Relaxed structures from a DFT study of these cases:
- the reaction La(acac)* + Cl* + Hacac(g) → La(acac)2* + HCl(g) at a top La atom (originally bonded to 8 Cl) on LaCl3(10-10)
- the reaction La(acac)2* + Cl* → La vacancy + LaCl(acac)2(g) at a top La atom (originally bonded to 8 Cl) on LaCl3(10-10)
- the reaction La* + 3 Cl* → La vacancy + LaCl3(g) at a top La atom (originally bonded to 8 Cl) on LaCl3(10-10)
- the reaction La* + 3 Cl* + 2 Hacac(g) → La vacancy + LaCl(acac)2(g) + 2 HCl(g) at a top La atom (originally bonded to 8 Cl) on LaCl3(10-10)
- the etch reaction LaCl3(s) + 2 Hacac(g) → LaCl(acac)2(g) + 2 HCl(g) of bulk LaCl3 (P63/m)
- a top La atom (originally bonded to 8 Cl) carrying 1 acac (the surface has 1 Cl fewer) on LaCl3(10-10)
- a top La atom (originally bonded to 8 Cl) carrying 2 acac (the surface has 2 Cl fewer) on LaCl3(10-10)

They can include metastable forms and reference structures, such as a clean host or a free molecule. Learned potentials proposed many of the starting structures, and made any amorphous part.

A slab (C10Cl70H14La24O4), relaxed in r2SCAN+rVV10 with the first 24 atoms held:
122
Lattice="14.9225 0 0 7.4612 13.1115 0 0 0 32.5" pbc="T T F"
Cl 4.605 1.092 6.001
Cl 12.065 1.092 6
Cl 4.604 5.463 6
Cl 12.065 5.463 6
Cl 12.065 9.834 6
Cl 19.526 9.833 6.001
Cl 1.692 1.092 7.381
Cl 9.152 1.092 7.381
Cl 9.153 5.463 7.381
Cl 16.614 5.463 7.381
Cl 9.153 9.833 7.381
Cl 16.614 9.833 7.381
La 3.735 3.277 7.649
La 11.196 3.277 7.649
La 11.196 7.648 7.649
La 18.657 7.647 7.649
La 11.196 12.018 7.649
La 18.657 12.018 7.649
Cl 6.613 3.278 7.957
Cl 14.074 3.277 7.956
Cl 6.613 7.648 7.957
Cl 14.074 7.648 7.956
Cl 14.074 12.018 7.957
Cl 21.535 12.018 7.956
Cl 4.499 1.097 9.485
Cl 11.957 1.091 9.482
Cl 4.501 5.461 9.486
Cl 11.958 5.462 9.481
Cl 11.958 9.835 9.484
Cl 19.42 9.829 9.486
La 7.432 1.098 9.767
La 14.888 1.094 9.77
La 7.432 5.462 9.775
La 14.886 5.46 9.773
La 7.429 9.831 9.768
La 14.886 9.831 9.764
Cl 1.932 3.279 9.971
Cl 9.4 3.278 9.971
Cl 9.4 7.647 9.97
Cl 16.854 7.645 9.97
Cl 9.396 12.021 9.969
Cl 16.855 12.019 9.969
Cl 6.305 3.281 11.397
Cl 13.733 3.276 11.388
Cl 6.301 7.637 11.391
Cl 13.734 7.644 11.378
Cl 13.744 12.031 11.373
Cl 21.206 12.018 11.374
Cl 1.163 1.099 12.47
Cl 8.642 1.092 12.473
Cl 8.652 5.463 12.485
Cl 16.076 5.459 12.477
Cl 8.636 9.838 12.465
Cl 16.088 9.827 12.46
Cl 20.437 9.819 13.84
Cl 12.979 9.861 13.846
Cl 5.54 1.112 13.896
Cl 12.986 1.056 13.897
Cl 5.544 5.452 13.899
Cl 12.981 5.47 13.92
La 7.541 3.283 14.104
La 14.915 3.273 14.095
La 7.522 7.645 14.098
La 14.911 7.646 14.079
La 7.478 12.019 14.072
La 14.947 12.022 14.055
Cl 2.948 3.282 14.374
Cl 10.423 3.264 14.406
Cl 17.869 7.643 14.352
Cl 10.413 7.656 14.396
Cl 10.421 12.044 14.352
Cl 17.877 12.023 14.357
Cl 8.312 1.047 15.931
Cl 0.838 1.072 15.906
Cl 15.762 5.478 15.913
Cl 15.767 9.848 15.87
Cl 8.283 9.866 15.876
Cl 8.311 5.454 15.958
La 18.633 9.862 16.111
La 3.705 1.094 16.185
La 3.714 5.468 16.174
La 11.165 9.842 16.173
La 11.206 1.081 16.289
La 11.234 5.426 16.343
Cl 13.252 3.225 16.461
Cl 5.769 3.272 16.492
Cl 5.749 7.666 16.458
Cl 13.23 7.749 16.473
Cl 20.662 11.93 16.5
Cl 13.232 12.023 16.48
O 10.325 3.34 17.486
O 17.816 11.921 17.508
Cl 2.857 3.291 17.863
Cl 17.788 7.674 17.85
Cl 10.235 7.839 17.878
Cl 10.319 12.057 17.87
H 7.876 2.72 18.389
O 11.802 1.023 18.522
O 12.06 5.316 18.505
H 15.501 11.165 18.579
C 9.865 3.383 18.691
H 8.996 1.426 18.76
H 16.627 9.839 18.754
C 17.503 11.81 18.758
C 8.734 2.456 19.013
C 16.408 10.851 19.104
C 11.594 0.442 19.628
C 11.453 5.081 19.59
C 10.34 4.226 19.695
C 18.123 12.516 19.79
H 8.449 2.5 20.061
H 16.218 10.818 20.175
H 13.435 0.696 20.623
H 9.867 4.148 20.664
H 11.75 6.847 20.693
C 12.384 0.941 20.797
H 12.315 2.029 20.841
H 13.061 5.687 20.834
C 11.975 5.782 20.804
H 17.873 12.225 20.801
H 12.066 0.501 21.739
H 11.535 5.417 21.729

A slab (C10Cl70H14La24O4), relaxed in r2SCAN+rVV10 with the first 24 atoms held:
122
Lattice="14.9225 0 0 7.4612 13.1115 0 0 0 32.5" pbc="T T F"
Cl 4.605 1.092 6.001
Cl 12.065 1.092 6
Cl 4.604 5.463 6
Cl 12.065 5.463 6
Cl 12.065 9.834 6
Cl 19.526 9.833 6.001
Cl 1.692 1.092 7.381
Cl 9.152 1.092 7.381
Cl 9.153 5.463 7.381
Cl 16.614 5.463 7.381
Cl 9.153 9.833 7.381
Cl 16.614 9.833 7.381
La 3.735 3.277 7.649
La 11.196 3.277 7.649
La 11.196 7.648 7.649
La 18.657 7.647 7.649
La 11.196 12.018 7.649
La 18.657 12.018 7.649
Cl 6.613 3.278 7.957
Cl 14.074 3.277 7.956
Cl 6.613 7.648 7.957
Cl 14.074 7.648 7.956
Cl 14.074 12.018 7.957
Cl 21.535 12.018 7.956
Cl 4.501 1.093 9.486
Cl 11.954 1.093 9.482
Cl 4.498 5.459 9.485
Cl 11.956 5.468 9.481
Cl 11.962 9.835 9.485
Cl 19.417 9.828 9.48
La 7.434 1.091 9.771
La 14.883 1.092 9.764
La 7.429 5.465 9.769
La 14.887 5.467 9.769
La 7.426 9.829 9.769
La 14.892 9.832 9.776
Cl 1.931 3.278 9.969
Cl 9.398 3.277 9.975
Cl 9.398 7.649 9.969
Cl 16.857 7.65 9.975
Cl 9.392 12.018 9.968
Cl 16.86 12.016 9.973
Cl 6.3 3.271 11.388
Cl 13.726 3.292 11.367
Cl 6.288 7.638 11.383
Cl 13.748 7.654 11.392
Cl 13.758 12.023 11.384
Cl 21.184 12.008 11.366
Cl 1.141 1.087 12.454
Cl 8.654 1.078 12.495
Cl 8.629 5.479 12.473
Cl 16.065 5.459 12.47
Cl 8.612 9.837 12.468
Cl 16.105 9.837 12.501
Cl 12.948 1.105 13.81
Cl 5.536 1.094 13.881
Cl 5.532 5.446 13.885
Cl 12.974 5.482 13.932
Cl 20.419 9.788 13.861
Cl 12.984 9.859 13.863
La 7.51 3.291 14.08
La 14.911 3.273 14.061
La 7.495 7.648 14.1
La 14.922 7.647 14.112
La 7.421 12.016 14.071
La 14.944 12.011 14.094
Cl 2.936 3.248 14.333
Cl 10.41 3.364 14.345
Cl 10.388 12.032 14.336
Cl 17.85 7.574 14.36
Cl 10.392 7.671 14.393
Cl 17.83 12.008 14.556
Cl 0.808 1.078 15.874
Cl 8.3 1.103 15.932
Cl 15.723 5.421 15.896
Cl 8.243 9.876 15.885
Cl 8.299 5.448 15.953
Cl 15.771 9.831 15.962
La 3.683 1.07 16.162
La 11.186 1.243 16.156
La 3.683 5.395 16.169
La 18.654 9.711 16.223
La 11.142 9.862 16.166
La 11.22 5.488 16.35
Cl 20.606 12.033 16.429
Cl 13.241 3.225 16.488
Cl 5.743 3.251 16.476
Cl 5.753 7.589 16.508
Cl 13.205 7.757 16.487
Cl 13.21 12.034 16.481
O 10.336 3.382 17.478
Cl 2.821 3.217 17.855
Cl 17.717 7.435 17.863
Cl 10.194 7.863 17.871
Cl 10.286 12.048 17.859
O 11.182 0.492 18.314
H 7.834 2.766 18.252
O 18.487 10.719 18.283
O 12.068 5.351 18.51
C 9.779 3.517 18.637
H 8.962 1.561 18.844
C 8.646 2.599 18.964
C 11.807 0.255 19.404
H 13.174 1.874 19.389
C 19.033 10.867 19.427
C 11.339 5.245 19.541
C 10.176 4.451 19.596
H 5.135 9.017 19.632
H 8.276 2.753 19.975
C 19.397 12.101 19.98
C 12.44 1.435 20.073
C 19.335 9.616 20.194
H 11.684 2.204 20.251
H 18.43 9.011 20.267
H 9.613 4.468 20.518
H 11.623 7.08 20.523
C 11.772 6.019 20.744
H 12.842 5.872 20.897
H 19.902 12.062 20.934
H 12.932 1.176 21.007
H 19.734 9.82 21.184
H 11.218 5.756 21.642

A slab (C10Cl70H14La24O4), relaxed in r2SCAN+rVV10 with the first 24 atoms held:
122
Lattice="14.9225 0 0 7.4612 13.1115 0 0 0 32.5" pbc="T T F"
Cl 4.605 1.092 6.001
Cl 12.065 1.092 6
Cl 4.604 5.463 6
Cl 12.065 5.463 6
Cl 12.065 9.834 6
Cl 19.526 9.833 6.001
Cl 1.692 1.092 7.381
Cl 9.152 1.092 7.381
Cl 9.153 5.463 7.381
Cl 16.614 5.463 7.381
Cl 9.153 9.833 7.381
Cl 16.614 9.833 7.381
La 3.735 3.277 7.649
La 11.196 3.277 7.649
La 11.196 7.648 7.649
La 18.657 7.647 7.649
La 11.196 12.018 7.649
La 18.657 12.018 7.649
Cl 6.613 3.278 7.957
Cl 14.074 3.277 7.956
Cl 6.613 7.648 7.957
Cl 14.074 7.648 7.956
Cl 14.074 12.018 7.957
Cl 21.535 12.018 7.956
Cl 4.501 1.086 9.485
Cl 11.953 1.092 9.475
Cl 4.499 5.458 9.491
Cl 11.96 5.467 9.49
Cl 11.963 9.839 9.485
Cl 19.414 9.833 9.475
La 7.444 1.081 9.782
La 14.879 1.093 9.755
La 7.424 5.462 9.774
La 14.885 5.463 9.774
La 7.418 9.833 9.755
La 14.905 9.845 9.782
Cl 1.925 3.274 9.965
Cl 9.4 3.279 9.976
Cl 16.862 7.647 9.976
Cl 9.386 7.652 9.965
Cl 9.386 12.018 9.969
Cl 16.875 12.019 9.966
Cl 6.309 3.246 11.375
Cl 13.707 3.246 11.393
Cl 6.246 7.679 11.393
Cl 13.77 7.679 11.375
Cl 13.791 12.019 11.403
Cl 21.176 12.019 11.369
Cl 1.145 1.097 12.443
Cl 8.606 9.828 12.444
Cl 8.697 1.054 12.513
Cl 16.074 5.428 12.459
Cl 8.613 5.498 12.459
Cl 16.158 9.872 12.512
Cl 5.499 5.406 13.814
Cl 12.96 5.519 13.814
Cl 5.542 1.068 13.876
Cl 13.003 9.858 13.875
La 7.526 12.019 13.991
Cl 12.978 0.979 14.068
La 7.506 3.278 14.071
La 14.862 3.258 14.093
La 14.967 7.647 14.07
La 7.4 7.668 14.093
Cl 20.44 9.946 14.069
La 15.015 12.019 14.16
Cl 2.897 3.187 14.332
Cl 10.358 7.739 14.332
Cl 10.442 12.019 14.316
Cl 10.412 3.324 14.425
Cl 17.873 7.601 14.425
Cl 17.876 12.019 14.93
Cl 0.809 0.997 15.893
Cl 8.211 1.184 15.931
Cl 15.737 5.432 15.857
Cl 8.276 5.493 15.858
Cl 15.672 9.742 15.93
Cl 8.27 9.929 15.894
La 3.697 5.346 16.138
La 11.159 5.58 16.137
La 3.712 1.06 16.17
La 11.173 9.866 16.17
La 11.124 1.302 16.546
Cl 5.73 3.264 16.476
Cl 13.21 3.467 16.471
Cl 5.748 7.458 16.472
Cl 13.191 7.662 16.476
La 18.585 9.623 16.545
Cl 13.228 12.018 16.512
O 12.927 0.312 17.539
O 20.387 10.612 17.541
Cl 2.787 3.156 17.841
Cl 10.247 7.769 17.84
Cl 10.309 12.019 17.871
Cl 10.344 3.71 18.026
Cl 17.803 7.217 18.026
O 10.046 0.337 18.332
O 17.506 10.593 18.329
C 13.734 0.153 18.517
H 14.836 1.968 18.49
H 7.373 8.955 18.493
C 6.272 10.771 18.518
H 7.986 1.984 18.783
H 15.432 8.956 18.775
C 21.622 12.018 18.978
C 9.038 0.163 19.093
C 16.498 10.766 19.09
C 14.231 1.392 19.195
C 6.769 9.532 19.198
H 13.383 2.024 19.47
H 5.921 8.901 19.474
C 16.002 12.021 19.461
C 8.354 1.388 19.621
C 15.812 9.542 19.616
H 7.398 12.018 19.802
H 14.827 1.171 20.077
H 9.08 2.012 20.146
H 16.539 8.908 20.126
H 7.366 9.754 20.079
H 15.14 12.02 20.112
H 7.529 1.145 20.286
H 14.994 9.783 20.29

A slab (C10Cl70H14La24O4), relaxed in r2SCAN+rVV10 with the first 24 atoms held:
122
Lattice="14.9225 0 0 7.4612 13.1115 0 0 0 32.5" pbc="T T F"
Cl 4.605 1.092 6.001
Cl 12.065 1.092 6
Cl 4.604 5.463 6
Cl 12.065 5.463 6
Cl 12.065 9.834 6
Cl 19.526 9.833 6.001
Cl 1.692 1.092 7.381
Cl 9.152 1.092 7.381
Cl 9.153 5.463 7.381
Cl 16.614 5.463 7.381
Cl 9.153 9.833 7.381
Cl 16.614 9.833 7.381
La 3.735 3.277 7.649
La 11.196 3.277 7.649
La 11.196 7.648 7.649
La 18.657 7.647 7.649
La 11.196 12.018 7.649
La 18.657 12.018 7.649
Cl 6.613 3.278 7.957
Cl 14.074 3.277 7.956
Cl 6.613 7.648 7.957
Cl 14.074 7.648 7.956
Cl 14.074 12.018 7.957
Cl 21.535 12.018 7.956
Cl 4.502 1.091 9.485
Cl 11.954 1.089 9.477
Cl 4.505 5.46 9.489
Cl 11.956 5.464 9.482
Cl 11.958 9.841 9.488
Cl 19.419 9.83 9.483
La 7.424 9.83 9.749
La 7.443 1.091 9.78
La 14.878 1.104 9.756
La 7.432 5.456 9.781
La 14.879 5.458 9.779
La 14.895 9.836 9.775
Cl 1.925 3.282 9.964
Cl 9.407 3.281 9.97
Cl 9.39 7.644 9.966
Cl 16.855 7.635 9.974
Cl 9.386 12.027 9.97
Cl 16.869 12.018 9.969
Cl 6.322 3.26 11.382
Cl 13.696 3.254 11.401
Cl 6.273 7.665 11.399
Cl 13.742 7.652 11.372
Cl 13.785 12.035 11.394
Cl 21.191 12.021 11.367
Cl 1.144 1.15 12.442
Cl 8.644 9.825 12.431
Cl 8.694 1.098 12.506
Cl 16.037 5.413 12.481
Cl 8.65 5.466 12.489
Cl 16.119 9.826 12.466
Cl 5.522 5.395 13.832
Cl 12.997 9.864 13.828
Cl 5.553 1.109 13.877
Cl 12.933 5.49 13.885
Cl 12.994 0.987 14.028
Cl 20.483 9.923 14.002
La 7.578 12.042 13.955
La 7.521 3.269 14.114
La 14.812 3.282 14.148
La 14.929 7.635 14.071
La 7.453 7.65 14.084
La 15.017 12.011 14.111
Cl 10.467 12.091 14.264
Cl 2.885 3.242 14.35
Cl 17.862 7.571 14.35
Cl 10.37 7.72 14.388
Cl 17.915 11.966 14.505
Cl 10.371 3.294 14.647
Cl 0.819 1.036 15.874
Cl 15.704 5.438 15.909
Cl 8.274 5.513 15.916
Cl 15.708 9.763 15.881
Cl 8.288 9.973 15.853
Cl 8.233 1.076 15.957
La 3.678 5.395 16.145
La 11.205 9.948 16.119
La 3.726 1.114 16.163
La 11.142 5.628 16.326
La 18.633 9.684 16.322
La 11.155 0.989 16.448
Cl 5.746 7.455 16.426
Cl 5.745 3.286 16.505
Cl 13.201 7.715 16.474
Cl 13.231 12.04 16.478
Cl 13.063 3.404 16.601
O 13.057 0.132 17.393
O 20.451 10.43 17.465
Cl 10.306 12.102 17.836
Cl 2.796 3.216 17.853
Cl 17.77 7.442 17.929
Cl 10.31 8.041 17.889
Cl 17.648 11.757 17.913
O 10.31 1.966 18.344
O 10.269 4.787 18.252
C 21.24 13.09 18.437
H 14.881 1.795 18.487
H 7.475 8.84 18.499
C 6.298 10.596 18.47
H 8.144 6.361 18.809
C 21.625 11.846 18.941
H 8.233 0.368 19.075
C 14.224 1.221 19.144
C 9.335 4.633 19.117
C 9.392 2.136 19.213
C 6.783 9.362 19.166
H 13.356 1.854 19.345
H 5.945 8.686 19.35
C 8.918 3.394 19.597
C 8.647 5.856 19.638
C 8.779 0.925 19.84
H 7.353 11.852 19.804
H 9.381 6.561 20.029
H 14.747 1.002 20.072
H 7.296 9.589 20.097
H 9.561 0.255 20.199
H 8.129 3.406 20.335
H 7.919 5.611 20.407
H 8.103 1.186 20.651

A molecule (C10ClH14LaO4), relaxed in r2SCAN+rVV10:
30
C10ClH14LaO4
La -1.506 -0.244 -0.348
Cl -4.059 -0.658 -0.928
O -1.007 2.023 0.116
C -0.736 2.734 1.135
C -0.521 4.197 0.88
C -0.635 2.236 2.442
C -0.835 0.896 2.8
C -0.724 0.488 4.24
O -1.116 -0.032 1.976
H 0.286 4.316 0.155
H -0.284 4.752 1.784
H -1.42 4.612 0.421
H -0.4 2.937 3.229
H -1.671 0.046 4.556
H -0.473 1.318 4.895
H 0.033 -0.293 4.33
O -0.119 -0.169 -2.265
C 0.752 -0.911 -2.821
C 1.339 -0.391 -4.101
C 1.173 -2.149 -2.318
C 0.68 -2.742 -1.149
C 1.196 -4.084 -0.722
O -0.201 -2.217 -0.395
H 2.087 -1.058 -4.523
H 1.783 0.589 -3.916
H 0.534 -0.241 -4.823
H 1.922 -2.69 -2.878
H 1.621 -3.999 0.28
H 1.944 -4.485 -1.402
H 0.358 -4.78 -0.65
